Relaxed structures from a DFT study of interstitial O at the 1/2⟨110⟩ 60° dislocation in Cu (Fm-3m)

They can include metastable forms and reference structures, such as a clean host or a free molecule. Learned potentials proposed many of the starting structures, and made any amorphous part.

The defect in the dipole's cell (Cu630O), relaxed in PBEsol with the first 420 atoms held:
631
Lattice="38.3183 0 -0.6299 1.134 24.7042 0.6525 0 0 7.559" pbc="T T T"
Cu 18.339 0.992 -0.262
Cu 37.302 9.267 -0.253
Cu 19.851 2.97 -0.183
Cu 25.798 4.902 -0.086
Cu 21.376 4.965 -0.121
Cu 16.905 5.121 -0.135
Cu 22.924 6.986 -0.073
Cu 27.272 6.958 -0.053
Cu 31.613 7.018 -0.056
Cu 18.603 7.118 -0.092
Cu 35.933 7.139 -0.117
Cu 33.022 9.123 -0.106
Cu 36.321 1.027 0.007
Cu 33.232 2.956 -0.027
Cu 37.722 3.107 0.033
Cu 30.205 4.933 -0.049
Cu 34.618 5.036 -0.019
Cu 24.434 9.028 -0.037
Cu 20.152 9.137 -0.045
Cu 21.645 11.161 -0.004
Cu 1.882 7.311 0.271
Cu 2.519 1.179 0.718
Cu 0.779 5.183 0.729
Cu 39.147 21.733 0.676
Cu 3.948 3.23 0.837
Cu 7.054 1.239 0.867
Cu 20.588 0.906 1.011
Cu 16.083 1.089 0.986
Cu 11.574 1.232 0.953
Cu 8.514 3.272 1.002
Cu 5.376 5.264 1.049
Cu 36.582 11.314 0.997
Cu 22.087 2.905 1.091
Cu 17.604 3.058 1.067
Cu 13.071 3.241 1.051
Cu 19.151 5.034 1.129
Cu 14.624 5.216 1.125
Cu 9.965 5.306 1.124
Cu 38.073 7.225 1.056
Cu 35.164 9.186 1.094
Cu 23.59 4.921 1.154
Cu 28.002 4.907 1.194
Cu 32.408 4.977 1.225
Cu 20.756 7.04 1.176
Cu 25.098 6.959 1.198
Cu 29.444 6.98 1.209
Cu 33.777 7.071 1.185
Cu 16.478 7.215 1.163
Cu 8.213 7.37 1.197
Cu 12.332 7.409 1.169
Cu 22.288 9.067 1.22
Cu 18.027 9.23 1.212
Cu 13.807 9.441 1.219
Cu 9.595 9.493 1.25
Cu 35.471 3.026 1.258
Cu 36.843 5.107 1.274
Cu 5.38 9.435 1.33
Cu 19.519 11.247 1.256
Cu 6.79 11.538 1.327
Cu 15.279 11.455 1.26
Cu 11.032 11.574 1.276
Cu 16.753 13.47 1.3
Cu 8.23 13.638 1.325
Cu 12.496 13.624 1.302
Cu 18.243 15.485 1.344
Cu 9.696 15.72 1.333
Cu 13.987 15.659 1.337
Cu 6.839 17.767 1.347
Cu 3.883 19.775 1.335
Cu 2.234 23.81 1.326
Cu 4.005 7.338 1.35
Cu 2.533 11.462 1.442
Cu 3.964 13.57 1.393
Cu 1.111 15.571 1.445
Cu 5.401 15.675 1.358
Cu 2.503 17.683 1.365
Cu 15.524 17.684 1.382
Cu 11.186 17.778 1.36
Cu 17.148 19.687 1.429
Cu 8.288 19.837 1.367
Cu 12.703 19.811 1.406
Cu 5.296 21.849 1.355
Cu 9.753 21.882 1.421
Cu 6.732 23.905 1.412
Cu 1.119 9.351 1.524
Cu 18.7 21.659 1.49
Cu 14.21 21.822 1.469
Cu 15.713 23.815 1.548
Cu 11.227 23.913 1.505
Cu 20.22 23.628 1.573
Cu 0.26 1.11 1.93
Cu 38.3 23.733 1.927
Cu 1.669 3.186 1.986
Cu 4.785 1.219 2.052
Cu 9.318 1.248 2.18
Cu 13.827 1.177 2.232
Cu 6.231 3.251 2.2
Cu 3.078 5.236 2.17
Cu 38.716 11.397 2.162
Cu 18.339 0.992 2.257
Cu 19.851 2.97 2.336
Cu 15.343 3.156 2.32
Cu 10.794 3.279 2.294
Cu 37.302 9.267 2.267
Cu 25.798 4.902 2.434
Cu 21.376 4.965 2.399
Cu 16.905 5.121 2.384
Cu 7.662 5.286 2.365
Cu 12.299 5.29 2.387
Cu 22.924 6.986 2.447
Cu 18.603 7.118 2.427
Cu 35.933 7.139 2.403
Cu 14.389 7.326 2.424
Cu 10.282 7.41 2.438
Cu 33.022 9.123 2.414
Cu 36.321 1.027 2.526
Cu 33.232 2.956 2.492
Cu 30.205 4.933 2.47
Cu 34.618 5.036 2.501
Cu 27.272 6.958 2.466
Cu 31.613 7.018 2.463
Cu 6.117 7.343 2.503
Cu 24.434 9.028 2.483
Cu 20.152 9.137 2.475
Cu 15.915 9.339 2.473
Cu 7.49 9.461 2.54
Cu 11.7 9.499 2.49
Cu 21.645 11.161 2.515
Cu 17.398 11.351 2.517
Cu 13.156 11.537 2.525
Cu 37.722 3.107 2.552
Cu 4.665 11.505 2.634
Cu 8.911 11.566 2.556
Cu 18.872 13.364 2.558
Cu 6.098 13.609 2.611
Cu 10.362 13.648 2.569
Cu 14.627 13.561 2.56
Cu 16.121 15.583 2.602
Cu 7.548 15.706 2.6
Cu 11.843 15.705 2.593
Cu 4.669 17.732 2.61
Cu 13.359 17.744 2.632
Cu 9.011 17.784 2.611
Cu 1.675 19.72 2.579
Cu 6.086 19.815 2.609
Cu 10.493 19.836 2.647
Cu 3.066 21.799 2.589
Cu 7.524 21.876 2.647
Cu 4.482 23.87 2.623
Cu 3.256 9.406 2.669
Cu 1.828 13.517 2.715
Cu 3.254 15.63 2.651
Cu 17.672 17.601 2.65
Cu 19.401 19.596 2.692
Cu 14.919 19.76 2.68
Cu 16.449 21.751 2.742
Cu 11.98 21.866 2.709
Cu 8.982 23.918 2.724
Cu 1.882 7.311 2.79
Cu 17.964 23.725 2.821
Cu 13.468 23.881 2.791
Cu 2.519 1.179 3.238
Cu 0.779 5.183 3.249
Cu 39.147 21.733 3.195
Cu 7.054 1.239 3.387
Cu 3.948 3.23 3.357
Cu 20.588 0.906 3.531
Cu 16.083 1.089 3.505
Cu 11.574 1.232 3.472
Cu 8.514 3.272 3.521
Cu 36.582 11.314 3.517
Cu 22.087 2.905 3.61
Cu 17.604 3.058 3.587
Cu 13.071 3.241 3.571
Cu 19.151 5.034 3.649
Cu 14.624 5.216 3.644
Cu 5.376 5.264 3.569
Cu 9.965 5.306 3.644
Cu 38.073 7.225 3.576
Cu 35.164 9.186 3.614
Cu 23.59 4.921 3.674
Cu 28.002 4.907 3.713
Cu 32.408 4.977 3.744
Cu 20.756 7.04 3.696
Cu 25.098 6.959 3.718
Cu 29.444 6.98 3.729
Cu 33.777 7.071 3.705
Cu 16.478 7.215 3.683
Cu 8.213 7.37 3.717
Cu 12.332 7.409 3.689
Cu 22.288 9.067 3.739
Cu 18.027 9.23 3.732
Cu 13.807 9.441 3.739
Cu 35.471 3.026 3.777
Cu 36.843 5.107 3.793
Cu 5.38 9.435 3.849
Cu 9.595 9.493 3.769
Cu 19.519 11.247 3.776
Cu 6.79 11.538 3.847
Cu 15.279 11.455 3.779
Cu 11.032 11.574 3.796
Cu 16.753 13.47 3.819
Cu 8.23 13.638 3.844
Cu 12.496 13.624 3.822
Cu 2.234 23.81 3.846
Cu 4.005 7.338 3.87
Cu 3.964 13.57 3.913
Cu 18.243 15.485 3.864
Cu 5.401 15.675 3.878
Cu 9.696 15.72 3.853
Cu 13.987 15.659 3.857
Cu 2.503 17.683 3.885
Cu 15.524 17.684 3.902
Cu 6.839 17.767 3.866
Cu 11.186 17.778 3.88
Cu 17.148 19.687 3.948
Cu 3.883 19.775 3.854
Cu 8.288 19.837 3.887
Cu 12.703 19.811 3.925
Cu 5.296 21.849 3.875
Cu 9.753 21.882 3.941
Cu 6.732 23.905 3.932
Cu 1.119 9.351 4.043
Cu 2.533 11.462 3.961
Cu 1.111 15.571 3.965
Cu 18.7 21.659 4.01
Cu 14.21 21.822 3.989
Cu 11.227 23.913 4.024
Cu 20.22 23.628 4.093
Cu 15.713 23.815 4.068
Cu 0.26 1.11 4.449
Cu 38.3 23.733 4.447
Cu 1.669 3.186 4.505
Cu 4.785 1.219 4.571
Cu 9.318 1.248 4.7
Cu 6.231 3.251 4.719
Cu 3.078 5.236 4.69
Cu 38.716 11.397 4.681
Cu 18.339 0.992 4.777
Cu 13.827 1.177 4.751
Cu 15.343 3.156 4.84
Cu 10.794 3.279 4.814
Cu 37.302 9.267 4.786
Cu 19.851 2.97 4.856
Cu 21.376 4.965 4.919
Cu 16.905 5.121 4.904
Cu 7.662 5.286 4.885
Cu 12.299 5.29 4.907
Cu 18.603 7.118 4.947
Cu 35.933 7.139 4.922
Cu 14.389 7.326 4.943
Cu 33.022 9.123 4.934
Cu 36.321 1.027 5.046
Cu 33.232 2.956 5.012
Cu 25.798 4.902 4.953
Cu 30.205 4.933 4.99
Cu 34.618 5.036 5.02
Cu 22.924 6.986 4.966
Cu 27.272 6.958 4.986
Cu 31.613 7.018 4.983
Cu 6.117 7.343 5.022
Cu 10.282 7.41 4.958
Cu 24.434 9.028 5.003
Cu 20.152 9.137 4.994
Cu 15.915 9.339 4.992
Cu 11.7 9.499 5.01
Cu 21.645 11.161 5.035
Cu 17.398 11.351 5.037
Cu 13.156 11.537 5.045
Cu 37.722 3.107 5.072
Cu 7.49 9.461 5.06
Cu 8.911 11.566 5.076
Cu 18.872 13.364 5.078
Cu 6.098 13.609 5.131
Cu 10.362 13.648 5.089
Cu 14.627 13.561 5.08
Cu 16.121 15.583 5.122
Cu 7.548 15.706 5.12
Cu 11.843 15.705 5.113
Cu 4.669 17.732 5.129
Cu 9.011 17.784 5.13
Cu 1.675 19.72 5.099
Cu 6.086 19.815 5.129
Cu 3.066 21.799 5.109
Cu 4.482 23.87 5.142
Cu 3.256 9.406 5.188
Cu 4.665 11.505 5.153
Cu 1.828 13.517 5.234
Cu 3.254 15.63 5.17
Cu 17.672 17.601 5.17
Cu 13.359 17.744 5.151
Cu 19.401 19.596 5.211
Cu 10.493 19.836 5.167
Cu 14.919 19.76 5.199
Cu 7.524 21.876 5.167
Cu 11.98 21.866 5.229
Cu 8.982 23.918 5.244
Cu 1.882 7.311 5.31
Cu 16.449 21.751 5.262
Cu 17.964 23.725 5.341
Cu 13.468 23.881 5.311
Cu 39.147 21.733 5.715
Cu 2.519 1.179 5.758
Cu 0.779 5.183 5.768
Cu 7.054 1.239 5.907
Cu 3.948 3.23 5.877
Cu 16.083 1.089 6.025
Cu 11.574 1.232 5.992
Cu 8.514 3.272 6.041
Cu 36.582 11.314 6.036
Cu 20.588 0.906 6.05
Cu 22.087 2.905 6.13
Cu 17.604 3.058 6.107
Cu 13.071 3.241 6.09
Cu 5.376 5.264 6.088
Cu 38.073 7.225 6.096
Cu 35.164 9.186 6.133
Cu 23.59 4.921 6.194
Cu 28.002 4.907 6.233
Cu 19.151 5.034 6.168
Cu 14.624 5.216 6.164
Cu 9.965 5.306 6.164
Cu 20.756 7.04 6.215
Cu 25.098 6.959 6.237
Cu 29.444 6.98 6.249
Cu 33.777 7.071 6.224
Cu 16.478 7.215 6.202
Cu 8.213 7.37 6.236
Cu 12.332 7.409 6.209
Cu 35.471 3.026 6.297
Cu 32.408 4.977 6.264
Cu 36.843 5.107 6.313
Cu 22.288 9.067 6.259
Cu 18.027 9.23 6.251
Cu 13.807 9.441 6.258
Cu 9.595 9.493 6.289
Cu 19.519 11.247 6.296
Cu 15.279 11.455 6.299
Cu 11.032 11.574 6.316
Cu 16.753 13.47 6.339
Cu 12.496 13.624 6.342
Cu 4.005 7.338 6.389
Cu 5.38 9.435 6.369
Cu 6.79 11.538 6.367
Cu 3.964 13.57 6.433
Cu 8.23 13.638 6.364
Cu 18.243 15.485 6.384
Cu 5.401 15.675 6.397
Cu 9.696 15.72 6.373
Cu 13.987 15.659 6.377
Cu 2.503 17.683 6.404
Cu 15.524 17.684 6.422
Cu 6.839 17.767 6.386
Cu 11.186 17.778 6.4
Cu 3.883 19.775 6.374
Cu 8.288 19.837 6.406
Cu 12.703 19.811 6.445
Cu 5.296 21.849 6.395
Cu 2.234 23.81 6.365
Cu 2.533 11.462 6.481
Cu 1.111 15.571 6.484
Cu 17.148 19.687 6.468
Cu 18.7 21.659 6.53
Cu 14.21 21.822 6.509
Cu 9.753 21.882 6.461
Cu 6.732 23.905 6.452
Cu 11.227 23.913 6.544
Cu 1.119 9.351 6.563
Cu 20.22 23.628 6.614
Cu 15.713 23.815 6.588
Cu 0.26 1.11 6.969
Cu 1.669 3.186 7.025
Cu 38.3 23.733 6.966
Cu 4.785 1.219 7.091
Cu 9.318 1.248 7.22
Cu 6.231 3.251 7.239
Cu 3.078 5.236 7.209
Cu 38.716 11.397 7.201
Cu 13.827 1.177 7.271
Cu 10.794 3.279 7.334
Cu 15.343 3.156 7.359
Cu 7.662 5.286 7.405
Cu 12.299 5.29 7.426
Cu 6.117 7.343 7.542
Cu 14.389 7.326 7.463
Cu 10.282 7.41 7.478
Cu 15.915 9.339 7.512
Cu 11.7 9.499 7.53
Cu 7.49 9.461 7.58
Cu 17.398 11.351 7.556
Cu 13.156 11.537 7.565
Cu 8.911 11.566 7.595
Cu 18.872 13.364 7.599
Cu 10.362 13.648 7.61
Cu 14.627 13.561 7.599
Cu 16.121 15.583 7.641
Cu 7.548 15.706 7.64
Cu 11.843 15.705 7.633
Cu 4.669 17.732 7.649
Cu 1.675 19.72 7.619
Cu 6.086 19.815 7.648
Cu 3.066 21.799 7.628
Cu 3.256 9.406 7.708
Cu 4.665 11.505 7.673
Cu 6.098 13.609 7.651
Cu 3.254 15.63 7.69
Cu 17.672 17.601 7.689
Cu 13.359 17.744 7.671
Cu 9.011 17.784 7.651
Cu 19.401 19.596 7.732
Cu 10.493 19.836 7.686
Cu 14.919 19.76 7.72
Cu 7.524 21.876 7.688
Cu 11.98 21.866 7.75
Cu 4.482 23.87 7.662
Cu 1.828 13.517 7.754
Cu 16.449 21.751 7.781
Cu 8.982 23.918 7.763
Cu 13.468 23.881 7.83
Cu 17.964 23.725 7.86
Cu 22.829 0.855 -0.231
Cu 34.45 11.235 -0.179
Cu 27.322 0.82 -0.134
Cu 24.316 2.873 -0.145
Cu 28.774 2.866 -0.073
Cu 30.178 11.121 -0.068
Cu 31.616 13.214 -0.1
Cu 31.816 0.884 -0.044
Cu 28.73 9.032 -0.049
Cu 25.908 11.084 -0.018
Cu 23.111 13.188 0.026
Cu 27.355 13.158 -0.012
Cu 28.769 15.234 -0.01
Cu 24.557 15.234 0.055
Cu 25.957 17.334 0.098
Cu 21.863 17.392 0.129
Cu 28.431 19.542 0.064
Cu 23.972 19.444 0.166
Cu 25.482 21.472 0.261
Cu 22.47 23.552 0.326
Cu 30.082 21.474 0.441
Cu 26.968 23.515 0.385
Cu 33.342 19.511 0.528
Cu 34.679 21.59 0.621
Cu 31.522 23.522 0.565
Cu 36.056 23.662 0.643
Cu 37.787 19.652 0.679
Cu 36.519 17.542 0.837
Cu 38.012 13.446 0.904
Cu 35.159 15.41 0.989
Cu 25.069 0.834 1.063
Cu 32.315 11.168 1.147
Cu 33.746 13.286 1.086
Cu 32.287 17.364 1.109
Cu 29.568 0.838 1.179
Cu 34.072 0.957 1.242
Cu 26.547 2.856 1.153
Cu 31 2.902 1.212
Cu 26.581 9.016 1.221
Cu 30.877 9.067 1.19
Cu 28.042 11.091 1.223
Cu 29.482 13.174 1.213
Cu 30.899 15.257 1.195
Cu 23.776 11.107 1.251
Cu 25.235 13.161 1.272
Cu 20.99 13.263 1.295
Cu 26.659 15.232 1.292
Cu 22.455 15.281 1.332
Cu 27.991 17.279 1.335
O 29.534 18.603 1.342
Cu 23.913 17.325 1.38
Cu 19.786 17.498 1.393
Cu 26.258 19.441 1.432
Cu 21.671 19.505 1.43
Cu 23.218 21.493 1.506
Cu 27.753 21.503 1.553
Cu 24.717 23.511 1.605
Cu 31.206 19.548 1.699
Cu 29.251 23.492 1.745
Cu 32.439 21.563 1.821
Cu 35.569 19.585 1.902
Cu 36.917 21.662 1.917
Cu 33.808 23.599 1.875
Cu 38.664 17.619 2.032
Cu 37.292 15.496 2.149
Cu 34.393 17.459 2.212
Cu 22.827 0.857 2.287
Cu 34.45 11.236 2.34
Cu 35.88 13.364 2.254
Cu 27.321 0.817 2.387
Cu 24.316 2.875 2.374
Cu 28.773 2.866 2.447
Cu 31.615 13.217 2.421
Cu 33.026 15.335 2.362
Cu 31.82 0.889 2.477
Cu 28.73 9.032 2.472
Cu 25.909 11.084 2.501
Cu 30.178 11.12 2.454
Cu 23.11 13.187 2.547
Cu 27.356 13.157 2.509
Cu 28.775 15.23 2.519
Cu 24.556 15.232 2.578
Cu 20.351 15.375 2.601
Cu 25.956 17.33 2.631
Cu 30.19 17.26 2.611
Cu 21.863 17.392 2.649
Cu 23.978 19.444 2.688
Cu 28.53 19.53 2.798
Cu 25.485 21.47 2.78
Cu 20.955 21.565 2.757
Cu 22.469 23.553 2.845
Cu 26.97 23.51 2.906
Cu 30.1 21.491 2.97
Cu 33.322 19.528 3.073
Cu 34.675 21.593 3.147
Cu 31.532 23.533 3.086
Cu 37.787 19.652 3.2
Cu 36.055 23.662 3.166
Cu 38.012 13.447 3.423
Cu 36.52 17.543 3.356
Cu 35.16 15.412 3.506
Cu 25.067 0.84 3.581
Cu 33.747 13.287 3.603
Cu 29.57 0.836 3.7
Cu 26.547 2.857 3.672
Cu 31 2.901 3.732
Cu 26.581 9.018 3.741
Cu 30.879 9.065 3.71
Cu 28.043 11.095 3.744
Cu 32.315 11.172 3.668
Cu 29.484 13.18 3.737
Cu 30.908 15.267 3.728
Cu 32.292 17.396 3.652
Cu 34.067 0.95 3.763
Cu 23.776 11.105 3.771
Cu 25.236 13.16 3.791
Cu 20.99 13.262 3.815
Cu 26.666 15.24 3.811
Cu 22.454 15.28 3.853
Cu 23.91 17.323 3.9
Cu 28.032 17.353 3.867
Cu 19.785 17.498 3.912
Cu 21.674 19.505 3.95
Cu 26.292 19.441 3.951
Cu 23.216 21.494 4.023
Cu 27.767 21.492 4.078
Cu 24.715 23.516 4.121
Cu 30.986 19.477 4.171
Cu 32.381 21.515 4.34
Cu 29.252 23.496 4.269
Cu 35.558 19.581 4.42
Cu 36.912 21.659 4.438
Cu 33.788 23.58 4.394
Cu 38.665 17.618 4.55
Cu 37.292 15.495 4.668
Cu 34.4 17.451 4.737
Cu 22.829 0.855 4.808
Cu 35.879 13.364 4.773
Cu 27.321 0.822 4.907
Cu 24.315 2.876 4.895
Cu 34.45 11.237 4.859
Cu 31.616 13.226 4.942
Cu 33.037 15.331 4.882
Cu 31.816 0.881 4.996
Cu 28.774 2.866 4.966
Cu 28.73 9.033 4.991
Cu 25.91 11.088 5.021
Cu 30.18 11.119 4.973
Cu 27.359 13.169 5.028
Cu 28.777 15.265 5.034
Cu 23.113 13.19 5.066
Cu 24.561 15.235 5.095
Cu 20.35 15.375 5.121
Cu 25.958 17.329 5.142
Cu 30.143 17.378 5.057
Cu 21.861 17.391 5.168
Cu 23.982 19.447 5.202
Cu 28.627 19.455 5.217
Cu 25.476 21.481 5.293
Cu 20.956 21.564 5.278
Cu 26.967 23.518 5.415
Cu 22.471 23.551 5.365
Cu 30.072 21.471 5.488
Cu 33.291 19.509 5.577
Cu 31.521 23.515 5.605
Cu 37.787 19.651 5.717
Cu 34.65 21.576 5.665
Cu 36.044 23.654 5.685
Cu 38.012 13.446 5.943
Cu 36.526 17.539 5.876
Cu 35.164 15.407 6.029
Cu 25.069 0.836 6.1
Cu 33.749 13.283 6.125
Cu 29.568 0.834 6.219
Cu 26.547 2.858 6.193
Cu 30.878 9.065 6.231
Cu 32.315 11.17 6.184
Cu 29.484 13.183 6.249
Cu 30.901 15.271 6.232
Cu 32.273 17.382 6.155
Cu 34.065 0.948 6.282
Cu 31 2.9 6.251
Cu 26.582 9.018 6.26
Cu 23.776 11.106 6.291
Cu 28.043 11.096 6.262
Cu 25.236 13.16 6.312
Cu 20.99 13.262 6.334
Cu 26.664 15.241 6.33
Cu 22.454 15.281 6.37
Cu 23.911 17.326 6.418
Cu 28.028 17.352 6.36
Cu 19.785 17.498 6.432
Cu 26.255 19.446 6.449
Cu 21.674 19.504 6.468
Cu 23.219 21.493 6.544
Cu 30.977 19.468 6.643
Cu 27.735 21.524 6.57
Cu 24.718 23.513 6.645
Cu 29.249 23.494 6.785
Cu 35.567 19.578 6.935
Cu 32.373 21.5 6.866
Cu 33.783 23.574 6.915
Cu 36.914 21.659 6.954
Cu 38.666 17.619 7.072
Cu 37.294 15.495 7.19
Cu 34.396 17.446 7.246
Cu 35.88 13.362 7.295
Cu 33.027 15.327 7.398
Cu 30.179 17.274 7.485
Cu 20.351 15.375 7.64
Cu 20.956 21.565 7.796

The defect in the perfect supercell (Cu243O), relaxed in PBEsol with the first 33 atoms held:
244
Lattice="19.6389 0 1.2598 10.9105 18.5157 1.2598 0 0 7.559" pbc="T T T"
Cu 6.546 6.172 1.26
Cu 12.365 8.229 1.26
Cu 7.274 4.115 2.52
Cu 4.364 6.172 2.52
Cu 8.728 6.172 2.52
Cu 23.276 8.229 2.52
Cu 16.002 10.287 2.52
Cu 20.366 10.287 2.52
Cu 17.457 12.344 2.52
Cu 6.546 6.172 3.78
Cu 12.365 8.229 3.78
Cu 21.094 8.229 3.78
Cu 18.184 10.287 3.78
Cu 7.274 4.115 5.039
Cu 4.364 6.172 5.039
Cu 8.728 6.172 5.039
Cu 23.276 8.229 5.039
Cu 16.002 10.287 5.039
Cu 20.366 10.287 5.039
Cu 17.457 12.344 5.039
Cu 6.546 6.172 6.299
Cu 12.365 8.229 6.299
Cu 21.094 8.229 6.299
Cu 18.184 10.287 6.299
Cu 7.274 4.115 7.559
Cu 4.364 6.172 7.559
Cu 8.728 6.172 7.559
Cu 23.276 8.229 7.559
Cu 16.002 10.287 7.559
Cu 20.366 10.287 7.559
Cu 17.457 12.344 7.559
Cu 21.094 8.229 8.819
Cu 18.184 10.287 8.819
Cu 15.257 0.013 1.244
Cu 16.72 2.096 1.249
Cu 2.208 0.003 1.258
Cu 6.55 0.001 1.258
Cu 10.894 0.002 1.256
Cu 3.65 2.061 1.258
Cu 8.001 2.058 1.26
Cu 12.352 2.066 1.254
Cu 5.096 4.117 1.259
Cu 9.454 4.116 1.261
Cu 13.812 4.13 1.257
Cu 10.91 6.171 1.261
Cu 15.271 6.186 1.259
Cu 8.002 8.222 1.259
Cu 9.459 10.272 1.259
Cu 13.821 10.287 1.26
Cu 10.92 12.327 1.256
Cu 12.384 14.392 1.254
Cu 17.54 0.105 2.409
Cu 0.043 0.01 2.517
Cu 4.379 0.003 2.518
Cu 8.723 0 2.519
Cu 13.053 0.003 2.505
Cu 1.474 2.066 2.518
Cu 5.825 2.059 2.519
Cu 10.18 2.058 2.519
Cu 14.53 2.091 2.503
Cu 18.939 2.092 2.515
Cu 2.918 4.118 2.518
Cu 11.636 4.116 2.519
Cu 15.999 4.138 2.518
Cu 20.376 4.127 2.517
Cu 13.09 6.18 2.519
Cu 17.457 6.183 2.519
Cu 21.824 6.175 2.519
Cu 5.819 8.225 2.519
Cu 10.184 8.222 2.519
Cu 14.546 8.235 2.519
Cu 18.912 8.234 2.519
Cu 7.276 10.275 2.518
Cu 11.641 10.278 2.519
Cu 24.73 10.28 2.518
Cu 8.736 12.32 2.518
Cu 13.096 12.341 2.519
Cu 21.816 12.341 2.518
Cu 26.187 12.326 2.515
Cu 10.204 14.364 2.503
Cu 14.554 14.401 2.519
Cu 18.907 14.399 2.52
Cu 23.262 14.396 2.516
Cu 27.655 14.36 2.507
Cu 29.119 16.445 2.503
Cu 11.683 16.454 2.503
Cu 16.012 16.458 2.518
Cu 20.357 16.458 2.52
Cu 24.693 16.455 2.509
Cu 26.841 16.347 3.667
Cu 2.208 0.004 3.777
Cu 6.551 0.001 3.779
Cu 10.892 -0.001 3.78
Cu 15.128 0.099 3.782
Cu 3.649 2.061 3.78
Cu 8.003 2.058 3.778
Cu 12.357 2.062 3.778
Cu 16.729 2.098 3.777
Cu 5.096 4.116 3.779
Cu 9.454 4.115 3.779
Cu 13.814 4.132 3.778
Cu 18.188 4.133 3.778
Cu 10.91 6.17 3.78
Cu 15.273 6.186 3.779
Cu 19.641 6.179 3.779
Cu 8.001 8.224 3.779
Cu 16.73 8.234 3.779
Cu 9.459 10.272 3.779
Cu 13.821 10.288 3.778
Cu 22.547 10.283 3.779
Cu 10.919 12.325 3.779
Cu 15.277 12.343 3.779
Cu 19.636 12.343 3.779
Cu 23.996 12.332 3.778
Cu 12.377 14.395 3.778
Cu 16.731 14.401 3.78
Cu 21.085 14.397 3.778
Cu 25.436 14.366 3.776
Cu 13.843 16.459 3.777
Cu 18.183 16.458 3.779
Cu 22.527 16.454 3.779
Cu 0.042 0.002 5.046
Cu 4.378 0 5.037
Cu 8.722 0.001 5.039
Cu 1.472 2.062 5.041
Cu 5.826 2.059 5.037
Cu 10.18 2.057 5.038
Cu 18.937 2.091 5.04
Cu 2.916 4.117 5.04
Cu 11.637 4.116 5.038
Cu 15.997 4.137 5.038
Cu 20.375 4.126 5.039
Cu 13.091 6.179 5.039
Cu 17.456 6.183 5.039
Cu 21.823 6.175 5.039
Cu 5.819 8.225 5.04
Cu 10.185 8.222 5.04
Cu 14.547 8.235 5.039
Cu 18.912 8.234 5.04
Cu 7.274 10.274 5.039
Cu 11.641 10.278 5.039
Cu 24.73 10.279 5.039
Cu 8.735 12.319 5.039
Cu 13.096 12.341 5.038
Cu 21.814 12.34 5.04
Cu 26.184 12.324 5.039
Cu 14.553 14.401 5.038
Cu 18.909 14.4 5.038
Cu 23.26 14.392 5.039
Cu 27.644 14.358 5.038
Cu 24.692 16.446 5.039
Cu 29.247 16.358 5.032
Cu 16.012 16.459 5.038
Cu 20.355 16.456 5.039
O 27.642 17.485 5.038
Cu 13.052 0.004 5.053
Cu 17.533 0.109 5.147
Cu 14.531 2.092 5.052
Cu 10.205 14.366 5.052
Cu 11.682 16.454 5.05
Cu 2.208 0.001 6.297
Cu 6.549 0.001 6.298
Cu 10.894 0.002 6.302
Cu 15.255 0.011 6.312
Cu 3.653 2.06 6.298
Cu 8.001 2.059 6.297
Cu 12.35 2.066 6.302
Cu 16.719 2.097 6.308
Cu 5.096 4.116 6.299
Cu 9.454 4.116 6.298
Cu 13.813 4.13 6.3
Cu 18.184 4.131 6.301
Cu 10.91 6.171 6.298
Cu 15.272 6.185 6.298
Cu 19.64 6.178 6.3
Cu 8.001 8.222 6.298
Cu 16.729 8.236 6.299
Cu 9.46 10.271 6.298
Cu 13.821 10.286 6.297
Cu 22.546 10.283 6.299
Cu 10.92 12.327 6.3
Cu 15.278 12.343 6.297
Cu 19.636 12.342 6.3
Cu 23.995 12.331 6.3
Cu 12.383 14.392 6.302
Cu 16.732 14.4 6.298
Cu 21.084 14.398 6.3
Cu 25.434 14.365 6.301
Cu 13.841 16.456 6.301
Cu 18.184 16.458 6.3
Cu 22.527 16.454 6.299
Cu 26.833 16.351 6.406
Cu 0.044 0.002 7.545
Cu 4.377 0.001 7.558
Cu 8.722 0.001 7.558
Cu 13.074 0.006 7.559
Cu 17.465 0.004 7.557
Cu 1.473 2.064 7.554
Cu 5.827 2.059 7.559
Cu 10.173 2.062 7.558
Cu 14.534 2.072 7.557
Cu 18.918 2.066 7.558
Cu 2.916 4.119 7.557
Cu 11.631 4.121 7.558
Cu 15.996 4.139 7.558
Cu 20.368 4.117 7.557
Cu 13.09 6.178 7.558
Cu 17.457 6.186 7.559
Cu 21.821 6.172 7.558
Cu 5.819 8.224 7.559
Cu 10.185 8.222 7.559
Cu 14.546 8.236 7.559
Cu 18.912 8.235 7.559
Cu 7.275 10.271 7.558
Cu 11.642 10.279 7.558
Cu 24.73 10.278 7.56
Cu 8.737 12.318 7.557
Cu 13.101 12.336 7.558
Cu 21.816 12.34 7.56
Cu 26.185 12.325 7.561
Cu 10.201 14.385 7.557
Cu 14.56 14.397 7.558
Cu 18.906 14.4 7.558
Cu 23.261 14.394 7.562
Cu 27.653 14.36 7.566
Cu 29.117 16.444 7.57
Cu 11.661 16.451 7.555
Cu 16.012 16.458 7.558
Cu 20.358 16.457 7.558
Cu 24.691 16.454 7.57
Cu 18.187 4.132 8.814
Cu 19.64 6.179 8.817
Cu 16.73 8.236 8.819
Cu 22.548 10.286 8.819
Cu 15.277 12.342 8.819
Cu 19.636 12.343 8.818
Cu 24.003 12.34 8.819
Cu 16.732 14.4 8.819
Cu 21.081 14.398 8.819
Cu 25.455 14.391 8.818
Cu 13.841 16.456 8.813
Cu 18.185 16.458 8.819
Cu 22.526 16.457 8.819
Cu 26.91 16.452 8.817
